Relaxed structures from a DFT study of CO adsorbed on α-quartz SiO2(0001) with 9.7 geminal silanols per nm²

They can include metastable forms and reference structures, such as a clean host or a free molecule. Learned potentials proposed many of the starting structures, and made any amorphous part.

A slab (CH28O85Si35), relaxed in r2SCAN+rVV10 with the first 56 atoms held:
149
Lattice="12.8783 0 0 -6.4392 11.153 0 0 0 26" pbc="T T F"
O 4.898 0.035 5
H 0.004 0.703 5.009
O 0.299 1.628 5
H 8.283 2.296 5.009
O 8.578 3.221 5
H 3.683 3.89 5.009
O 3.978 4.815 5
H -0.916 5.483 5.009
O -0.621 6.408 5
H 7.363 7.076 5.009
O 7.658 8.001 5
H 2.764 8.669 5.009
O 3.058 9.595 5
H -1.836 10.263 5.009
H 6.634 0.006 5.192
H 2.035 1.599 5.192
H 10.314 3.192 5.192
H 5.714 4.786 5.192
H 1.115 6.379 5.192
H -3.485 7.972 5.192
H 4.794 9.565 5.192
O 7.541 0.274 5.441
O 2.942 1.867 5.441
O -1.658 3.46 5.441
O 6.621 5.053 5.441
O 2.022 6.647 5.441
O -2.578 8.24 5.441
O 5.701 9.833 5.441
Si 4.106 0.968 6.098
Si -0.493 2.562 6.098
Si 7.786 4.155 6.098
Si 3.187 5.748 6.098
Si -1.413 7.341 6.098
Si 6.866 8.935 6.098
Si 2.267 10.528 6.098
O 9.677 0.513 6.697
O 5.077 2.107 6.697
O 0.478 3.7 6.697
O 8.757 5.293 6.697
O 4.157 6.887 6.697
O -0.442 8.48 6.697
O -5.042 10.073 6.697
O -0.869 1.538 7.291
O 7.41 3.131 7.291
O 2.81 4.724 7.291
O -1.789 6.317 7.291
O 6.49 7.911 7.291
O 1.891 9.504 7.291
O -2.709 11.097 7.291
Si 10.744 0.739 7.89
Si 6.144 2.333 7.89
Si 1.545 3.926 7.89
Si -3.054 5.519 7.89
Si 5.224 7.113 7.89
Si 0.625 8.706 7.89
Si -3.974 10.299 7.89
O 6.615 0.913 8.486
O 2.016 2.506 8.485
O 10.296 4.099 8.485
O 5.696 5.693 8.486
O 1.098 7.286 8.486
O -3.497 8.879 8.481
O 4.777 10.472 8.485
O 10.065 1.574 9.095
O 5.466 3.168 9.095
O 0.866 4.761 9.095
O 9.147 6.354 9.095
O 4.546 7.948 9.096
O -0.053 9.541 9.095
O -4.652 11.133 9.096
Si 1.747 1.474 9.699
Si 10.026 3.069 9.7
Si 5.427 4.662 9.7
Si 0.827 6.255 9.699
Si -3.769 7.849 9.696
Si 4.507 9.442 9.7
Si -0.093 11.035 9.7
O 4.895 0.087 10.378
O 0.296 1.681 10.377
O 8.577 3.28 10.38
O 3.975 4.869 10.377
O -0.626 6.463 10.373
O 7.655 8.062 10.364
O 3.055 9.649 10.376
O 7.49 0.119 10.818
O 2.891 1.712 10.817
O -1.708 3.304 10.818
O 6.569 4.9 10.819
O 1.968 6.489 10.82
O -2.629 8.086 10.818
O 5.651 9.682 10.817
Si 4.187 1.03 11.485
Si -0.411 2.623 11.485
Si 7.867 4.221 11.489
Si 3.266 5.809 11.487
Si -1.331 7.404 11.484
Si 6.949 8.996 11.479
Si 2.348 10.591 11.485
O 9.858 0.532 11.989
O 5.258 2.125 11.988
O 0.659 3.718 11.989
O 8.932 5.319 11.997
O 4.332 6.906 11.993
O -0.26 8.499 11.986
O -4.862 10.089 11.992
O 3.735 0.205 12.799
O -0.86 1.796 12.8
O 7.416 3.39 12.8
O 2.818 4.98 12.8
O -1.779 6.576 12.797
O 6.5 8.156 12.782
O 1.899 9.763 12.799
Si 10.767 0.891 13.284
Si 6.168 2.482 13.283
Si 1.567 4.076 13.284
Si -3.029 5.673 13.287
Si 5.251 7.261 13.282
Si 0.648 8.857 13.282
Si -3.952 10.448 13.286
O 6.909 1.233 13.994
O 2.306 2.826 13.998
O -2.286 4.42 13.991
O 5.979 6.01 14.002
O 1.389 7.607 13.994
O -3.202 9.205 13.999
O 5.068 10.793 13.998
H 6.5 0.364 14.182
H 1.897 1.958 14.186
H 10.181 3.554 14.183
H 5.57 5.14 14.182
H 0.98 6.739 14.183
H -3.623 8.347 14.211
H 4.661 9.92 14.17
H 0.603 0.004 14.263
O 1.558 0.192 14.293
H 8.889 1.592 14.285
O 9.843 1.788 14.291
H 4.287 3.181 14.283
O 5.241 3.377 14.291
H -0.312 4.779 14.282
O 0.642 4.974 14.291
H 7.982 6.398 14.308
O 8.94 6.571 14.307
H 3.374 7.974 14.278
O 4.328 8.168 14.288
H -1.232 9.558 14.28
O -0.278 9.754 14.289
C 6.919 8.753 16.073
O 6.53 9.175 17.041

A slab (CH28O85Si35), relaxed in r2SCAN+rVV10 with the first 56 atoms held:
149
Lattice="12.8783 0 0 -6.4392 11.153 0 0 0 26" pbc="T T F"
O 4.898 0.035 5
H 0.004 0.703 5.009
O 0.299 1.628 5
H 8.283 2.296 5.009
O 8.578 3.221 5
H 3.683 3.89 5.009
O 3.978 4.815 5
H -0.916 5.483 5.009
O -0.621 6.408 5
H 7.363 7.076 5.009
O 7.658 8.001 5
H 2.764 8.669 5.009
O 3.058 9.595 5
H -1.836 10.263 5.009
H 6.634 0.006 5.192
H 2.035 1.599 5.192
H 10.314 3.192 5.192
H 5.714 4.786 5.192
H 1.115 6.379 5.192
H -3.485 7.972 5.192
H 4.794 9.565 5.192
O 7.541 0.274 5.441
O 2.942 1.867 5.441
O -1.658 3.46 5.441
O 6.621 5.053 5.441
O 2.022 6.647 5.441
O -2.578 8.24 5.441
O 5.701 9.833 5.441
Si 4.106 0.968 6.098
Si -0.493 2.562 6.098
Si 7.786 4.155 6.098
Si 3.187 5.748 6.098
Si -1.413 7.341 6.098
Si 6.866 8.935 6.098
Si 2.267 10.528 6.098
O 9.677 0.513 6.697
O 5.077 2.107 6.697
O 0.478 3.7 6.697
O 8.757 5.293 6.697
O 4.157 6.887 6.697
O -0.442 8.48 6.697
O -5.042 10.073 6.697
O -0.869 1.538 7.291
O 7.41 3.131 7.291
O 2.81 4.724 7.291
O -1.789 6.317 7.291
O 6.49 7.911 7.291
O 1.891 9.504 7.291
O -2.709 11.097 7.291
Si 10.744 0.739 7.89
Si 6.144 2.333 7.89
Si 1.545 3.926 7.89
Si -3.054 5.519 7.89
Si 5.224 7.113 7.89
Si 0.625 8.706 7.89
Si -3.974 10.299 7.89
O 6.622 0.913 8.482
O 2.016 2.506 8.484
O 10.296 4.099 8.486
O 5.695 5.692 8.484
O 1.097 7.286 8.485
O -3.502 8.879 8.485
O 4.778 10.473 8.485
O 10.065 1.574 9.095
O 5.466 3.167 9.096
O 0.866 4.761 9.095
O 9.146 6.354 9.095
O 4.545 7.947 9.095
O -0.052 9.541 9.095
O -4.652 11.134 9.096
Si 1.748 1.475 9.699
Si 10.026 3.067 9.7
Si 5.427 4.661 9.699
Si 0.827 6.255 9.7
Si -3.772 7.848 9.7
Si 4.506 9.441 9.699
Si -0.09 11.036 9.696
O 4.895 0.096 10.364
O 0.295 1.682 10.376
O 8.574 3.274 10.377
O 3.975 4.868 10.376
O -0.622 6.467 10.38
O 7.654 8.056 10.376
O 3.053 9.65 10.372
O 7.489 0.12 10.818
O 2.891 1.716 10.817
O -1.709 3.305 10.818
O 6.57 4.899 10.816
O 1.971 6.491 10.818
O -2.63 8.086 10.819
O 5.647 9.676 10.82
Si 4.189 1.03 11.479
Si -0.411 2.624 11.484
Si 7.867 4.217 11.484
Si 3.268 5.81 11.485
Si -1.332 7.408 11.489
Si 6.946 8.996 11.486
Si 2.348 10.591 11.483
O 9.858 0.533 11.986
O 5.257 2.123 11.991
O 0.659 3.718 11.988
O 8.938 5.312 11.988
O 4.338 6.905 11.989
O -0.267 8.506 11.997
O -4.867 10.092 11.992
O 3.74 0.19 12.782
O -0.861 1.797 12.799
O 7.414 3.392 12.798
O 2.819 4.982 12.799
O -1.783 6.577 12.8
O 6.497 8.166 12.799
O 1.901 9.762 12.796
Si 10.767 0.89 13.282
Si 6.168 2.482 13.285
Si 1.568 4.077 13.283
Si -3.031 5.669 13.283
Si 5.247 7.262 13.284
Si 0.65 8.86 13.287
Si -3.948 10.447 13.282
O 6.917 1.239 13.998
O 2.308 2.826 13.997
O -2.29 4.419 13.994
O 5.986 6.012 13.997
O 1.393 7.606 13.991
O -3.219 9.196 14
O 5.069 10.794 13.994
H 6.497 0.381 14.21
H 1.9 1.954 14.169
H 10.179 3.551 14.182
H 5.576 5.144 14.185
H 0.982 6.74 14.183
H -3.628 8.326 14.181
H 4.66 9.926 14.182
H 0.615 0.006 14.278
O 1.569 0.201 14.288
H 8.887 1.592 14.28
O 9.841 1.787 14.289
H 4.282 3.192 14.26
O 5.237 3.378 14.291
H -0.31 4.778 14.284
O 0.644 4.974 14.291
H 7.966 6.367 14.283
O 8.92 6.563 14.291
H 3.368 7.966 14.282
O 4.322 8.161 14.291
H -1.215 9.586 14.31
O -0.258 9.759 14.306
C 4.168 0.799 16.068
O 3.781 1.264 17.017

A slab (CH28O85Si35), relaxed in r2SCAN+rVV10 with the first 56 atoms held:
149
Lattice="12.8783 0 0 -6.4392 11.153 0 0 0 26" pbc="T T F"
O 4.898 0.035 5
H 0.004 0.703 5.009
O 0.299 1.628 5
H 8.283 2.296 5.009
O 8.578 3.221 5
H 3.683 3.89 5.009
O 3.978 4.815 5
H -0.916 5.483 5.009
O -0.621 6.408 5
H 7.363 7.076 5.009
O 7.658 8.001 5
H 2.764 8.669 5.009
O 3.058 9.595 5
H -1.836 10.263 5.009
H 6.634 0.006 5.192
H 2.035 1.599 5.192
H 10.314 3.192 5.192
H 5.714 4.786 5.192
H 1.115 6.379 5.192
H -3.485 7.972 5.192
H 4.794 9.565 5.192
O 7.541 0.274 5.441
O 2.942 1.867 5.441
O -1.658 3.46 5.441
O 6.621 5.053 5.441
O 2.022 6.647 5.441
O -2.578 8.24 5.441
O 5.701 9.833 5.441
Si 4.106 0.968 6.098
Si -0.493 2.562 6.098
Si 7.786 4.155 6.098
Si 3.187 5.748 6.098
Si -1.413 7.341 6.098
Si 6.866 8.935 6.098
Si 2.267 10.528 6.098
O 9.677 0.513 6.697
O 5.077 2.107 6.697
O 0.478 3.7 6.697
O 8.757 5.293 6.697
O 4.157 6.887 6.697
O -0.442 8.48 6.697
O -5.042 10.073 6.697
O -0.869 1.538 7.291
O 7.41 3.131 7.291
O 2.81 4.724 7.291
O -1.789 6.317 7.291
O 6.49 7.911 7.291
O 1.891 9.504 7.291
O -2.709 11.097 7.291
Si 10.744 0.739 7.89
Si 6.144 2.333 7.89
Si 1.545 3.926 7.89
Si -3.054 5.519 7.89
Si 5.224 7.113 7.89
Si 0.625 8.706 7.89
Si -3.974 10.299 7.89
O 6.616 0.913 8.486
O 2.018 2.506 8.485
O 10.302 4.099 8.482
O 5.696 5.693 8.485
O 1.096 7.286 8.486
O -3.503 8.878 8.485
O 4.777 10.472 8.485
O 10.067 1.574 9.095
O 5.466 3.168 9.096
O 0.866 4.761 9.095
O 9.146 6.353 9.096
O 4.545 7.948 9.095
O -0.053 9.541 9.095
O -4.653 11.133 9.095
Si 1.747 1.475 9.699
Si 10.029 3.069 9.696
Si 5.427 4.662 9.699
Si 0.827 6.255 9.7
Si -3.772 7.847 9.699
Si 4.507 9.442 9.7
Si -0.092 11.035 9.7
O 4.895 0.09 10.377
O 0.294 1.683 10.373
O 8.575 3.282 10.365
O 3.975 4.869 10.376
O -0.625 6.461 10.377
O 7.655 8.054 10.376
O 3.057 9.655 10.38
O 7.489 0.12 10.819
O 2.888 1.71 10.82
O -1.709 3.306 10.818
O 6.571 4.902 10.817
O 1.97 6.492 10.818
O -2.629 8.086 10.817
O 5.651 9.678 10.818
Si 4.186 1.03 11.487
Si -0.411 2.625 11.484
Si 7.868 4.216 11.479
Si 3.268 5.811 11.485
Si -1.332 7.404 11.485
Si 6.948 8.997 11.485
Si 2.348 10.595 11.489
O 9.851 0.54 11.998
O 5.252 2.127 11.993
O 0.66 3.719 11.986
O 8.937 5.309 11.991
O 4.339 6.905 11.988
O -0.261 8.498 11.988
O -4.86 10.091 11.989
O 3.738 0.2 12.8
O -0.858 1.796 12.797
O 7.42 3.376 12.782
O 2.819 4.984 12.799
O -1.785 6.579 12.799
O 6.499 8.169 12.799
O 1.897 9.764 12.8
Si 10.769 0.894 13.288
Si 6.172 2.481 13.282
Si 1.568 4.077 13.282
Si -3.031 5.668 13.285
Si 5.248 7.264 13.283
Si 0.648 8.856 13.283
Si -3.952 10.449 13.284
O 6.9 1.229 14
O 2.31 2.827 13.994
O -2.282 4.425 13.998
O 5.988 6.014 13.996
O 1.39 7.606 13.994
O -3.212 9.199 13.997
O 5.073 10.793 13.991
H 6.49 0.36 14.181
H 1.9 1.959 14.183
H 10.177 3.568 14.211
H 5.58 5.141 14.17
H 0.981 6.738 14.182
H -3.622 8.331 14.186
H 4.661 9.927 14.183
H 0.608 -0.001 14.282
O 1.563 0.194 14.291
H 8.904 1.619 14.312
O 9.861 1.792 14.307
H 4.295 3.193 14.28
O 5.25 3.388 14.289
H -0.312 4.779 14.28
O 0.642 4.974 14.289
H 7.961 6.379 14.259
O 8.916 6.564 14.292
H 3.37 7.965 14.284
O 4.324 8.161 14.291
H -1.233 9.553 14.283
O -0.279 9.75 14.291
C 7.855 3.987 16.071
O 7.473 4.473 17.011
